Relaxed structures from a DFT study of these cases, among others:
- the (100) surface of Rh2Si (Pnma)
- the (111) surface of Rh2Si (Pnma)
- the (102) surface of Rh2Si (Pnma)
- the (101) surface of Rh2Si (Pnma)
- the (011) surface of Rh2Si (Pnma)
- the (110) surface of Rh2Si (Pnma)
- the (010) surface of Rh2Si (Pnma)
- the (012) surface of Rh2Si (Pnma)

They can include metastable forms and reference structures, such as a clean host or a free molecule. Learned potentials proposed many of the starting structures, and made any amorphous part.

A slab (36 Rh and 16 Si atoms), relaxed in rev-vdW-DF2 with the first 10 atoms held:
52
Lattice="3.9471 0 0 0 13.1808 0 0 0 26" pbc="T T F"
Si 0.987 10.111 11.049
Rh 2.96 8.615 11.24
Rh 2.96 11.383 11.759
Rh 2.96 5.923 12.128
Rh 0.987 3.975 12.314
Rh 2.96 1.952 12.427
Rh 0.987 0.003 12.614
Rh 0.987 7.725 12.983
Rh 0.987 10.493 13.502
Si 2.96 8.996 13.692
Rh 2.962 1.68 6.236
Rh 0.987 12.943 6.307
Rh 2.959 10.939 6.445
Rh 0.985 8.937 6.605
Rh 0.988 3.589 6.883
Si 2.962 4.846 7.409
Rh 0.989 6.316 7.41
Si 0.986 11.08 7.747
Si 2.959 8.274 7.759
Si 0.988 1.455 7.917
Rh 2.961 13.099 8.189
Rh 2.961 2.725 8.697
Rh 2.96 10.4 9.105
Rh 2.961 6.439 9.338
Rh 0.986 8.448 9.293
Rh 0.987 4.484 9.552
Rh 0.987 12.216 9.906
Rh 0.987 1.798 10.41
Si 2.96 0.322 10.637
Si 0.987 6.608 10.804
Si 2.961 3.796 10.869
Si 0.987 2.131 13.872
Si 2.961 12.5 13.937
Si 0.987 5.605 14.104
Rh 2.961 4.129 14.332
Rh 2.96 6.892 14.835
Rh 2.96 1.443 15.189
Rh 2.96 10.659 15.449
Rh 0.987 12.669 15.403
Rh 0.987 8.708 15.636
Rh 0.987 3.202 16.045
Rh 0.987 6.009 16.551
Si 2.96 4.472 16.824
Si 2.96 8.028 16.994
Si 0.987 10.833 16.982
Si 0.988 1.081 17.332
Rh 2.961 12.792 17.332
Rh 2.962 2.338 17.859
Rh 2.96 10.171 18.136
Rh 0.987 8.169 18.296
Rh 2.961 6.164 18.433
Rh 0.986 4.248 18.505

A slab (34 Rh and 16 Si atoms), relaxed in rev-vdW-DF2 with the first 10 atoms held:
50
Lattice="3.9471 0 0 0 13.1808 0 0 0 26" pbc="T T F"
Si 0.987 10.111 10.863
Rh 2.96 8.615 11.053
Rh 2.96 11.383 11.572
Rh 2.96 5.923 11.941
Rh 0.987 3.975 12.128
Rh 2.96 1.952 12.241
Rh 0.987 0.003 12.427
Rh 0.987 7.725 12.797
Rh 0.987 10.493 13.315
Si 2.96 8.996 13.506
Rh 0.987 12.984 6.125
Rh 2.961 10.989 6.249
Rh 0.987 8.997 6.469
Rh 0.986 3.574 6.728
Rh 0.987 6.335 7.239
Si 2.96 4.798 7.282
Si 2.96 8.238 7.569
Si 0.987 11.133 7.56
Si 0.987 1.442 7.788
Rh 2.961 13.104 7.963
Rh 2.96 2.656 8.521
Rh 2.96 10.383 8.914
Rh 0.987 8.431 9.136
Rh 2.96 6.418 9.157
Rh 0.987 4.45 9.354
Rh 0.987 12.227 9.709
Rh 0.987 1.795 10.264
Si 2.96 0.321 10.42
Si 0.987 6.577 10.627
Si 2.96 3.78 10.67
Si 0.987 2.147 13.698
Si 2.96 12.53 13.741
Si 0.987 5.606 13.949
Rh 2.96 4.132 14.105
Rh 2.96 6.881 14.66
Rh 2.96 1.477 15.015
Rh 2.96 10.677 15.233
Rh 0.987 12.69 15.212
Rh 0.987 8.724 15.455
Rh 0.987 3.271 15.848
Rh 0.987 6.003 16.406
Si 2.96 4.485 16.58
Si 2.96 7.974 16.809
Si 0.987 10.87 16.8
Si 0.987 1.128 17.087
Rh 2.96 12.773 17.13
Rh 2.96 2.353 17.641
Rh 2.96 10.111 17.9
Rh 0.987 8.119 18.119
Rh 2.96 6.123 18.244

A slab (38 Rh and 20 Si atoms), relaxed in rev-vdW-DF2 with the first 10 atoms held:
58
Lattice="3.9471 0 0 0 13.1808 0 0 0 28" pbc="T T F"
Rh 0.987 4.511 12.128
Rh 0.987 12.233 12.497
Rh 0.987 1.82 13.016
Si 2.96 0.324 13.206
Si 2.96 3.784 13.449
Si 0.987 6.651 13.385
Si 0.987 10.111 13.627
Rh 2.96 8.615 13.818
Rh 2.96 11.383 14.337
Rh 2.96 5.923 14.706
Rh 0.987 0.611 6.423
Rh 0.987 8.128 6.45
Si 2.96 9.344 6.976
Rh 0.987 10.914 6.967
Si 2.96 12.713 7.243
Si 0.987 2.751 7.271
Si 0.987 5.957 7.495
Rh 2.96 4.415 7.645
Rh 2.96 7.162 8.189
Rh 2.96 1.733 8.415
Rh 2.96 10.921 8.878
Rh 0.987 12.915 8.917
Rh 0.987 8.942 9.054
Rh 0.987 3.543 9.456
Rh 0.987 6.305 9.96
Si 2.96 4.826 10.082
Si 0.987 11.036 10.346
Si 2.96 8.275 10.364
Si 0.987 1.447 10.578
Rh 2.96 13.134 10.763
Rh 2.96 2.71 11.263
Rh 2.96 10.434 11.659
Rh 0.987 8.492 11.821
Rh 2.96 6.457 11.928
Rh 0.987 3.978 14.906
Rh 2.96 1.943 15.012
Rh 0.987 0 15.174
Rh 0.987 7.725 15.571
Rh 0.987 10.482 16.071
Si 2.96 8.988 16.256
Si 0.987 2.16 16.47
Si 2.96 12.579 16.487
Si 0.987 5.609 16.752
Rh 2.96 4.13 16.874
Rh 2.96 6.892 17.378
Rh 2.96 1.493 17.779
Rh 2.96 10.701 17.916
Rh 0.987 12.695 17.955
Rh 0.987 8.702 18.419
Rh 0.987 3.273 18.645
Rh 0.987 6.02 19.189
Si 2.96 4.478 19.339
Si 2.96 7.684 19.563
Si 0.987 10.903 19.59
Si 0.987 1.09 19.858
Rh 2.96 12.702 19.867
Rh 2.96 2.307 20.383
Rh 2.96 9.824 20.41

A slab (36 Rh and 20 Si atoms), relaxed in rev-vdW-DF2 with the first 10 atoms held:
56
Lattice="3.9471 0 0 0 13.1808 0 0 0 28" pbc="T T F"
Rh 0.987 4.511 11.759
Rh 0.987 12.233 12.128
Rh 0.987 1.82 12.647
Si 2.96 0.324 12.837
Si 0.987 6.651 13.016
Si 2.96 3.784 13.08
Si 0.987 10.111 13.258
Rh 2.96 8.615 13.449
Rh 2.96 11.383 13.967
Rh 2.96 5.923 14.337
Rh 0.987 8.083 6.085
Si 2.96 9.299 6.591
Rh 0.986 10.88 6.626
Si 0.987 2.69 6.984
Si 2.96 12.61 7.008
Si 0.987 5.934 7.145
Rh 2.96 4.397 7.279
Rh 2.96 7.137 7.841
Rh 2.96 1.698 7.92
Rh 0.987 12.934 8.381
Rh 2.96 10.85 8.567
Rh 0.987 8.922 8.694
Rh 0.987 3.51 9.12
Rh 0.987 6.295 9.604
Si 2.96 4.81 9.717
Si 2.96 8.28 10.005
Si 0.987 11.11 9.967
Si 0.987 1.4 10.216
Rh 2.96 13.133 10.335
Rh 2.96 2.694 10.909
Rh 2.96 10.429 11.306
Rh 0.987 8.489 11.461
Rh 2.96 6.452 11.559
Rh 0.987 3.982 14.536
Rh 2.96 1.946 14.634
Rh 0.987 0.006 14.789
Rh 0.987 7.741 15.186
Rh 0.987 10.483 15.76
Si 2.96 9.035 15.879
Si 0.987 2.155 16.091
Si 2.96 12.506 16.129
Si 0.987 5.625 16.378
Rh 2.96 4.141 16.491
Rh 2.96 6.926 16.975
Rh 2.96 1.514 17.401
Rh 0.987 12.766 17.529
Rh 2.96 10.682 17.714
Rh 0.987 8.737 18.176
Rh 0.987 3.298 18.254
Rh 0.987 6.039 18.816
Si 2.96 4.501 18.95
Si 2.96 7.745 19.111
Si 0.987 11.006 19.088
Si 0.987 1.136 19.504
Rh 2.961 12.736 19.47
Rh 2.96 2.352 20.01

A slab (34 Rh and 20 Si atoms), relaxed in rev-vdW-DF2 with the first 10 atoms held:
54
Lattice="3.9471 0 0 0 13.1808 0 0 0 27" pbc="T T F"
Rh 0.987 4.511 11.24
Rh 0.987 12.233 11.609
Rh 0.987 1.82 12.128
Si 2.96 0.324 12.318
Si 0.987 6.651 12.497
Si 2.96 3.784 12.561
Si 0.987 10.111 12.739
Rh 2.96 8.615 12.93
Rh 2.96 11.383 13.449
Rh 2.96 5.923 13.818
Rh 0.987 10.793 6.133
Si 2.96 9.266 6.307
Si 0.987 2.662 6.478
Si 2.961 12.613 6.493
Rh 2.96 4.362 6.745
Si 0.987 5.873 6.711
Rh 2.96 7.107 7.27
Rh 2.961 1.682 7.419
Rh 0.987 12.908 7.859
Rh 0.987 8.935 8.107
Rh 2.961 10.883 8.088
Rh 0.987 3.518 8.601
Rh 0.987 6.297 9.103
Si 2.96 4.796 9.208
Si 2.96 8.254 9.444
Si 0.987 11.088 9.469
Si 0.987 1.391 9.679
Rh 2.961 13.135 9.831
Rh 2.96 2.688 10.393
Rh 2.96 10.412 10.802
Rh 0.987 8.48 10.919
Rh 2.96 6.455 11.048
Rh 0.987 3.98 14.009
Rh 2.96 1.955 14.138
Rh 0.987 0.023 14.255
Rh 0.987 7.747 14.664
Rh 0.987 10.481 15.227
Si 2.96 9.044 15.379
Si 0.987 2.181 15.614
Si 2.96 12.528 15.589
Si 0.987 5.638 15.85
Rh 2.96 4.138 15.954
Rh 2.961 6.917 16.456
Rh 2.96 1.5 16.951
Rh 0.986 12.733 16.969
Rh 2.96 10.708 17.198
Rh 0.986 8.754 17.638
Rh 0.987 3.328 17.788
Si 2.96 4.562 18.346
Rh 0.987 6.073 18.313
Si 2.96 7.774 18.579
Si 0.986 11.003 18.564
Si 0.986 1.169 18.751
Rh 2.96 12.824 18.925

A slab (32 Rh and 20 Si atoms), relaxed in rev-vdW-DF2 with the first 10 atoms held:
52
Lattice="3.9471 0 0 0 13.1808 0 0 0 26" pbc="T T F"
Rh 0.987 4.511 11.049
Rh 0.987 12.233 11.418
Rh 0.987 1.82 11.937
Si 2.96 0.324 12.128
Si 0.987 6.651 12.306
Si 2.96 3.784 12.37
Si 0.987 10.111 12.549
Rh 2.96 8.615 12.739
Rh 2.96 11.383 13.258
Rh 2.96 5.923 13.627
Si 0.987 2.743 6.291
Si 2.96 9.161 6.427
Si 2.96 12.855 6.415
Rh 2.96 4.352 6.51
Si 0.987 5.837 6.566
Rh 2.96 7.034 7.164
Rh 2.96 1.794 7.334
Rh 0.987 12.988 7.661
Rh 2.96 11.001 7.757
Rh 0.987 9.01 7.885
Rh 0.986 3.579 8.42
Si 2.96 4.829 9.02
Rh 0.987 6.325 8.959
Si 0.987 11.13 9.201
Si 2.96 8.238 9.305
Si 0.987 1.414 9.495
Rh 2.96 13.163 9.642
Rh 2.96 2.714 10.199
Rh 2.96 10.43 10.522
Rh 0.987 8.487 10.743
Rh 2.96 6.448 10.888
Rh 0.987 3.987 13.789
Rh 2.96 1.948 13.934
Rh 0.987 0.004 14.155
Rh 0.987 7.721 14.478
Rh 0.987 10.452 15.035
Si 2.96 9.02 15.181
Si 0.987 2.197 15.372
Si 2.96 12.485 15.476
Rh 2.96 4.11 15.718
Si 0.987 5.606 15.657
Rh 2.96 6.856 16.256
Rh 2.96 1.425 16.792
Rh 0.987 12.615 16.919
Rh 2.96 10.627 17.016
Rh 0.986 8.641 17.342
Rh 0.987 3.401 17.512
Si 2.96 4.598 18.111
Si 0.987 1.274 18.25
Rh 0.987 6.083 18.167
Si 0.987 10.76 18.262
Si 2.96 7.692 18.385

A slab (32 Rh and 18 Si atoms), relaxed in rev-vdW-DF2 with the first 10 atoms held:
50
Lattice="3.9471 0 0 0 13.1808 0 0 0 26" pbc="T T F"
Rh 0.987 4.511 10.871
Rh 0.987 12.233 11.24
Rh 0.987 1.82 11.759
Si 2.96 0.324 11.949
Si 0.987 6.651 12.128
Si 2.96 3.784 12.192
Si 0.987 10.111 12.37
Rh 2.96 8.615 12.561
Rh 2.96 11.383 13.08
Rh 2.96 5.923 13.449
Si 0.987 2.757 6.125
Si 2.96 12.737 6.306
Rh 2.96 4.435 6.413
Si 0.987 5.948 6.393
Rh 2.96 7.173 6.985
Rh 2.96 1.773 7.111
Rh 0.987 12.925 7.483
Rh 2.96 10.843 7.633
Rh 0.987 8.941 7.842
Rh 0.987 3.552 8.264
Rh 0.987 6.327 8.754
Si 2.96 4.829 8.867
Si 0.987 11.1 9.024
Si 2.96 8.324 9.106
Si 0.987 1.39 9.302
Rh 2.96 13.124 9.442
Rh 2.96 2.687 10.021
Rh 2.96 10.444 10.4
Rh 0.987 8.491 10.586
Rh 2.96 6.482 10.679
Rh 0.987 3.953 13.641
Rh 2.96 1.944 13.733
Rh 0.987 13.172 13.92
Rh 0.987 7.748 14.298
Rh 0.987 10.492 14.878
Si 2.96 9.045 15.017
Si 0.987 2.111 15.213
Si 2.96 12.515 15.296
Si 0.987 5.606 15.453
Rh 2.96 4.107 15.566
Rh 2.96 6.883 16.056
Rh 2.96 1.494 16.477
Rh 0.987 12.772 16.687
Rh 2.96 10.69 16.836
Rh 0.987 8.662 17.209
Rh 0.987 3.261 17.334
Si 2.961 4.487 17.926
Rh 0.986 5.999 17.907
Si 0.987 10.878 18.014
Si 2.961 7.678 18.194

A slab (38 Rh and 20 Si atoms), relaxed in rev-vdW-DF2 with the first 10 atoms held:
58
Lattice="6.7297 0 0 -2.315 8.0694 0 0 0 28" pbc="T T F"
Rh 4.354 2.019 11.871
Rh 2.379 3.996 12.114
Si 0.692 5.673 12.714
Si 2.107 1.712 12.885
Rh -0.169 3.367 13.03
Rh -1.554 6.621 13.187
Si 5.215 0.207 13.332
Si 4.315 4.315 13.503
Rh 2.628 5.992 14.103
Rh 0.653 7.969 14.346
Rh -0.175 7.385 6.249
Rh 0.165 1.421 6.264
Si 5.268 3.042 6.981
Si 4.387 7.304 7.064
Rh 4.322 0.871 7.298
Rh 3.089 3.939 7.374
Si 2.111 1.694 7.509
Si 0.865 5.669 7.454
Rh 0.51 3.46 8.197
Rh -1.444 5.414 8.327
Rh 2.739 6.517 8.553
Rh 0.143 7.684 8.834
Rh -0.067 0.766 8.958
Rh 4.73 2.743 9.291
Si 3.006 4.404 9.754
Si 4.41 0.433 9.919
Rh 2.148 2.094 10.059
Rh 0.774 5.354 10.227
Si -1.53 6.996 10.402
Si -0.044 3.078 10.582
Rh 4.936 4.745 11.157
Rh 2.967 6.717 11.388
Rh 0.419 7.797 11.582
Rh 0.174 0.924 11.704
Rh 0.419 0.994 14.513
Rh 4.588 2.191 14.635
Rh 2.04 3.271 14.828
Rh 0.071 5.243 15.06
Si -1.679 6.91 15.635
Si -0.192 2.992 15.815
Rh 4.232 4.634 15.989
Rh 2.858 7.895 16.158
Si 2.912 1.486 16.297
Si 2.001 5.584 16.463
Rh 0.277 7.245 16.926
Rh 0.659 1.152 17.259
Rh 4.863 2.304 17.383
Rh 2.267 3.471 17.663
Rh -0.279 4.574 17.889
Rh 4.496 6.528 18.019
Si 5.21 0.225 18.709
Si 4.141 4.319 18.762
Rh 1.916 6.049 18.843
Rh 2.999 1.047 18.918
Si 0.618 2.685 19.151
Si -0.262 6.946 19.235
Rh 0.426 0.498 19.953
Rh 5.181 2.603 19.968

A slab (36 Rh and 20 Si atoms), relaxed in rev-vdW-DF2 with the first 10 atoms held:
56
Lattice="6.7297 0 0 -2.315 8.0694 0 0 0 27" pbc="T T F"
Rh 4.354 2.019 11.628
Rh 2.379 3.996 11.871
Si 0.692 5.673 12.471
Si 2.107 1.712 12.642
Rh -0.169 3.367 12.787
Rh -1.554 6.621 12.944
Si 5.215 0.207 13.089
Si 4.315 4.315 13.26
Rh 2.628 5.992 13.86
Rh 0.653 7.969 14.103
Rh 0.375 1.316 6.152
Si 5.326 2.989 6.711
Si 4.518 7.263 6.943
Rh 4.426 0.863 7.036
Rh 3.119 4.034 7.087
Si 2.288 1.845 7.367
Si 0.924 5.621 7.411
Rh 0.52 3.422 7.966
Rh -1.433 5.355 8.087
Rh 0.051 7.67 8.331
Rh 2.791 6.54 8.379
Rh -0.093 0.786 8.779
Rh 4.703 2.744 9.022
Si 2.998 4.397 9.521
Si 4.328 0.426 9.639
Rh 2.15 2.073 9.824
Rh 0.75 5.358 9.972
Si -1.509 6.999 10.125
Si -0.071 3.072 10.345
Rh 4.924 4.747 10.925
Rh 2.968 6.728 11.159
Rh 0.414 7.791 11.318
Rh 0.179 0.929 11.475
Rh 0.414 0.989 14.256
Rh 4.592 2.197 14.413
Rh 2.039 3.26 14.572
Rh 0.083 5.241 14.806
Si -1.652 6.916 15.385
Si -0.214 2.989 15.606
Rh 4.256 4.629 15.759
Rh 2.855 7.915 15.907
Si 2.992 1.493 16.091
Si 2.008 5.591 16.209
Rh 0.303 7.244 16.709
Rh 0.683 1.132 16.952
Rh 4.954 2.318 17.4
Rh 2.214 3.448 17.352
Rh -0.292 4.632 17.644
Rh 4.485 6.566 17.765
Si 4.081 4.367 18.32
Si 5.032 0.073 18.363
Rh 1.887 5.954 18.644
Rh 2.893 1.055 18.695
Si 0.487 2.725 18.788
Si -0.321 6.999 19.02
Rh 0.214 0.602 19.579

A slab (34 Rh and 20 Si atoms), relaxed in rev-vdW-DF2 with the first 10 atoms held:
54
Lattice="6.7297 0 0 -2.315 8.0694 0 0 0 26" pbc="T T F"
Rh 4.354 2.019 11.027
Rh 2.379 3.996 11.27
Si 0.692 5.673 11.871
Si 2.107 1.712 12.042
Rh -0.169 3.367 12.187
Rh -1.554 6.621 12.343
Si 5.215 0.207 12.488
Si 4.315 4.315 12.659
Rh 2.628 5.992 13.26
Rh 0.653 7.969 13.503
Si 5.205 3.106 6.119
Rh 4.469 0.927 6.367
Si 4.542 7.306 6.43
Rh 3.038 4.067 6.518
Si 0.92 5.583 6.814
Si 2.304 1.845 6.853
Rh 0.461 3.354 7.283
Rh -1.458 5.34 7.509
Rh 0.054 7.666 7.712
Rh 2.767 6.58 7.787
Rh -0.09 0.81 8.126
Rh 4.699 2.736 8.421
Si 3.01 4.432 8.936
Si 4.329 0.437 9.037
Rh 2.136 2.096 9.239
Rh 0.746 5.334 9.362
Si -1.505 7.015 9.517
Si -0.078 3.07 9.735
Rh 4.929 4.752 10.324
Rh 2.973 6.728 10.553
Rh 0.417 7.785 10.708
Rh 0.185 0.931 10.871
Rh 0.407 0.988 13.659
Rh 4.59 2.203 13.822
Rh 2.034 3.26 13.977
Rh 0.077 5.236 14.206
Si -1.644 6.917 14.795
Si -0.217 2.973 15.013
Rh 4.261 4.654 15.168
Rh 2.871 7.892 15.291
Si 2.993 1.482 15.493
Si 1.996 5.556 15.594
Rh 0.308 7.252 16.108
Rh 0.682 1.108 16.404
Rh 2.239 3.408 16.743
Rh 4.953 2.322 16.818
Rh -0.265 4.649 17.021
Rh 4.546 6.634 17.247
Si 5.018 0.073 17.677
Si 4.087 4.405 17.716
Rh 1.969 5.921 18.012
Si 0.465 2.682 18.1
Rh 2.853 0.991 18.163
Si -0.198 6.882 18.411

A slab (34 Rh and 18 Si atoms), relaxed in rev-vdW-DF2 with the first 10 atoms held:
52
Lattice="6.7297 0 0 -2.315 8.0694 0 0 0 26" pbc="T T F"
Rh 4.354 2.019 10.856
Rh 2.379 3.996 11.099
Si 0.692 5.673 11.7
Si 2.107 1.712 11.871
Rh -0.169 3.367 12.015
Rh -1.554 6.621 12.172
Si 5.215 0.207 12.317
Si 4.315 4.315 12.488
Rh 2.628 5.992 13.089
Rh 0.653 7.969 13.332
Rh 4.505 0.881 6.325
Si 4.536 7.268 6.32
Rh 2.965 4.184 6.402
Si 2.425 1.944 6.718
Si 0.893 5.484 6.656
Rh 0.414 3.272 7.214
Rh -1.458 5.352 7.445
Rh 0.06 7.673 7.5
Rh 2.714 6.617 7.66
Rh -0.102 0.795 8.004
Rh 4.68 2.742 8.161
Si 3.005 4.411 8.758
Si 4.309 0.468 8.894
Rh 2.124 2.084 9.096
Rh 0.745 5.322 9.208
Si -1.495 6.991 9.35
Si -0.12 3.056 9.567
Rh 4.927 4.732 10.162
Rh 2.977 6.727 10.398
Rh 0.412 7.779 10.54
Rh 0.185 0.924 10.707
Rh 0.407 0.994 13.481
Rh 4.595 2.209 13.648
Rh 2.03 3.261 13.789
Rh 0.08 5.256 14.026
Si -1.603 6.931 14.621
Si -0.228 2.997 14.838
Rh 4.262 4.666 14.979
Rh 2.883 7.904 15.091
Si 3.013 1.451 15.294
Si 2.002 5.577 15.43
Rh 0.327 7.246 16.027
Rh 0.694 1.123 16.183
Rh 2.293 3.371 16.527
Rh 4.947 2.314 16.688
Rh -0.265 4.636 16.743
Rh 4.593 6.716 16.974
Si 4.114 4.504 17.531
Si 2.582 8.044 17.47
Rh 2.042 5.804 17.786
Rh 2.816 1.038 17.862
Si 0.471 2.72 17.867

A slab (42 Rh and 20 Si atoms), relaxed in rev-vdW-DF2 with the first 12 atoms held:
62
Lattice="6.7297 0 0 -2.315 8.0694 0 0 0 28" pbc="T T F"
Rh 0.761 5.355 12.028
Si -1.515 7.01 12.172
Si -0.1 3.049 12.343
Rh 4.943 4.725 12.944
Rh 2.968 6.703 13.187
Rh 0.421 7.801 13.357
Rh 0.171 0.92 13.476
Rh 4.354 2.019 13.647
Rh 2.379 3.996 13.89
Si 0.692 5.673 14.49
Si 2.107 1.712 14.661
Rh -0.169 3.367 14.806
Rh 4.212 7.897 6.267
Rh 5.255 2.664 6.447
Si 4.284 0.442 6.529
Si 3.222 4.216 6.52
Rh 2.608 2.031 7.038
Rh 0.818 4.065 7.388
Rh 5.132 5.282 7.397
Rh 2.414 6.314 7.43
Rh -0.126 7.55 7.817
Rh 0.289 1.454 8.141
Si 5.354 3.192 8.689
Si 4.304 7.181 8.686
Rh 4.423 0.828 8.923
Rh 3.106 4.065 9.047
Si 0.765 5.751 9.148
Si 2.254 1.786 9.43
Rh 0.575 3.469 10.036
Rh -1.443 5.471 10.218
Rh 2.701 6.505 10.382
Rh 0.181 7.728 10.566
Rh -0.085 0.711 10.715
Rh 4.688 2.737 10.96
Si 3.006 4.413 11.562
Si 4.434 0.432 11.727
Rh 2.142 2.097 11.878
Rh -1.549 6.625 14.955
Si 5.203 0.22 15.107
Si 4.316 4.308 15.272
Rh 2.634 5.984 15.874
Rh 0.678 8.011 16.118
Rh 0.412 0.993 16.268
Rh 4.621 2.216 16.452
Rh 2.035 3.25 16.616
Rh 0.018 5.252 16.797
Si -1.662 6.935 17.402
Si -0.173 2.971 17.687
Rh 4.217 4.656 17.786
Rh 2.899 7.893 17.911
Si 3.018 1.54 18.148
Si 1.968 5.529 18.145
Rh 0.302 7.266 18.691
Rh 0.719 1.171 19.017
Rh 4.909 2.408 19.405
Rh 2.19 3.44 19.437
Rh -0.226 4.656 19.446
Rh 4.713 6.69 19.792
Si 5.356 0.211 20.306
Si 4.1 4.505 20.314
Rh 2.066 6.06 20.386
Rh 3.113 0.82 20.566

A slab (40 Rh and 20 Si atoms), relaxed in rev-vdW-DF2 with the first 12 atoms held:
60
Lattice="6.7297 0 0 -2.315 8.0694 0 0 0 28" pbc="T T F"
Rh 0.761 5.355 11.871
Si -1.515 7.01 12.015
Si -0.1 3.049 12.186
Rh 4.943 4.725 12.787
Rh 2.968 6.703 13.03
Rh 0.421 7.801 13.2
Rh 0.171 0.92 13.319
Rh 4.354 2.019 13.49
Rh 2.379 3.996 13.733
Si 0.692 5.673 14.333
Si 2.107 1.712 14.504
Rh -0.169 3.367 14.649
Rh 5.224 2.843 6.239
Si 3.212 4.327 6.409
Si 4.468 0.604 6.481
Rh 2.653 2.079 6.98
Rh 0.861 4.119 7.174
Rh 2.49 6.492 7.339
Rh 5.167 5.31 7.359
Rh -0.095 7.579 7.697
Rh 0.214 1.383 7.78
Si 5.342 3.165 8.523
Si 4.376 7.218 8.602
Rh 4.408 0.851 8.844
Rh 3.089 4.086 8.913
Si 0.804 5.743 8.966
Si 2.143 1.752 9.26
Rh 0.549 3.475 9.854
Rh -1.438 5.459 10.103
Rh 2.711 6.515 10.244
Rh 0.178 7.716 10.409
Rh -0.065 0.734 10.523
Rh 4.696 2.74 10.816
Si 3.014 4.42 11.407
Si 4.435 0.437 11.578
Rh 2.143 2.106 11.704
Rh -1.551 6.616 14.816
Si 5.202 0.215 14.941
Si 4.308 4.301 15.113
Rh 2.626 5.981 15.703
Rh 0.658 7.987 15.997
Rh 0.415 1.006 16.111
Rh 4.611 2.207 16.276
Rh 2.031 3.262 16.416
Rh 0.043 5.246 16.666
Si -1.55 6.97 17.26
Si -0.211 2.978 17.554
Rh 4.233 4.636 17.606
Rh 2.914 7.87 17.675
Si 2.946 1.504 17.917
Si 1.98 5.557 17.997
Rh 0.379 7.338 18.741
Rh 0.687 1.143 18.823
Rh 4.832 2.229 19.181
Rh 2.155 3.411 19.16
Rh -0.268 4.603 19.345
Rh 4.669 6.642 19.54
Si 5.168 0.047 20.038
Si 4.11 4.394 20.111
Rh 2.098 5.878 20.281

A slab (38 Rh and 20 Si atoms), relaxed in rev-vdW-DF2 with the first 12 atoms held:
58
Lattice="6.7297 0 0 -2.315 8.0694 0 0 0 28" pbc="T T F"
Rh 0.761 5.355 11.726
Si -1.515 7.01 11.871
Si -0.1 3.049 12.042
Rh 4.943 4.725 12.642
Rh 2.968 6.703 12.885
Rh 0.421 7.801 13.056
Rh 0.171 0.92 13.174
Rh 4.354 2.019 13.345
Rh 2.379 3.996 13.588
Si 0.692 5.673 14.188
Si 2.107 1.712 14.359
Rh -0.169 3.367 14.504
Si 3.982 0.253 6.234
Si 3.049 4.406 6.245
Rh 2.806 2.15 6.83
Rh 0.807 4.095 7.119
Rh 5.058 5.184 7.181
Rh 2.46 6.437 7.243
Rh -0.136 7.505 7.561
Rh 0.368 1.474 7.764
Si 5.358 3.097 8.275
Si 4.34 7.231 8.415
Rh 4.493 0.83 8.571
Rh 3.083 4.084 8.795
Si 0.801 5.734 8.893
Si 2.253 1.787 9.153
Rh 0.54 3.46 9.753
Rh -1.436 5.468 9.93
Rh 2.725 6.529 10.11
Rh 0.205 7.748 10.275
Rh -0.057 0.737 10.402
Rh 4.694 2.728 10.628
Si 3.012 4.412 11.265
Si 4.455 0.449 11.435
Rh 2.154 2.101 11.581
Rh -1.562 6.621 14.649
Si 5.183 0.203 14.795
Si 4.31 4.309 14.965
Rh 2.628 5.993 15.602
Rh 0.649 7.984 15.828
Rh 0.387 0.973 15.955
Rh 4.598 2.193 16.12
Rh 2.028 3.254 16.3
Rh 0.052 5.261 16.477
Si -1.66 6.935 17.077
Si -0.208 2.987 17.337
Rh 4.239 4.637 17.435
Rh 2.829 7.891 17.659
Si 2.982 1.491 17.816
Si 1.965 5.625 17.955
Rh 0.225 7.247 18.465
Rh 0.729 1.216 18.669
Rh 4.862 2.284 18.987
Rh 2.264 3.538 19.049
Rh -0.214 4.627 19.111
Rh 4.517 6.571 19.4
Si 5.655 0.399 19.996
Si 4.273 4.316 19.985

A slab (38 Rh and 18 Si atoms), relaxed in rev-vdW-DF2 with the first 12 atoms held:
56
Lattice="6.7297 0 0 -2.315 8.0694 0 0 0 27" pbc="T T F"
Rh 0.761 5.355 11.555
Si -1.515 7.01 11.7
Si -0.1 3.049 11.871
Rh 4.943 4.725 12.471
Rh 2.968 6.703 12.714
Rh 0.421 7.801 12.885
Rh 0.171 0.92 13.003
Rh 4.354 2.019 13.174
Rh 2.379 3.996 13.417
Si 0.692 5.673 14.017
Si 2.107 1.712 14.188
Rh -0.169 3.367 14.333
Si 3.922 0.275 6.144
Rh 2.948 2.291 6.769
Rh 0.718 4.148 7.015
Rh 4.976 5.197 7.069
Rh 2.45 6.389 7.072
Rh -0.152 7.486 7.448
Rh 0.367 1.505 7.552
Si 5.28 3.074 8.04
Si 4.307 7.261 8.217
Rh 4.533 0.766 8.426
Rh 3.044 4.156 8.682
Si 0.825 5.734 8.764
Si 2.244 1.786 8.948
Rh 0.522 3.447 9.57
Rh -1.436 5.479 9.769
Rh 2.741 6.548 9.963
Rh 0.219 7.759 10.119
Rh -0.042 0.733 10.229
Rh 4.699 2.721 10.424
Si 3.015 4.403 11.099
Si 4.464 0.465 11.279
Rh 2.149 2.11 11.389
Rh -1.557 6.612 14.5
Si 5.174 0.187 14.609
Si 4.307 4.318 14.788
Rh 2.623 6 15.463
Rh 0.635 7.988 15.659
Rh 0.375 0.962 15.769
Rh 4.582 2.173 15.925
Rh 2.029 3.242 16.119
Rh 0.071 5.275 16.319
Si -1.651 6.936 16.94
Si -0.231 2.986 17.124
Rh 4.279 4.565 17.205
Rh 2.791 7.955 17.461
Si 3.016 1.46 17.67
Si 2.044 5.647 17.849
Rh 0.228 7.216 18.336
Rh 0.743 1.233 18.44
Rh 4.874 2.331 18.815
Rh 2.346 3.523 18.818
Rh -0.125 4.572 18.873
Rh 4.376 6.429 19.119
Si 5.714 0.374 19.744
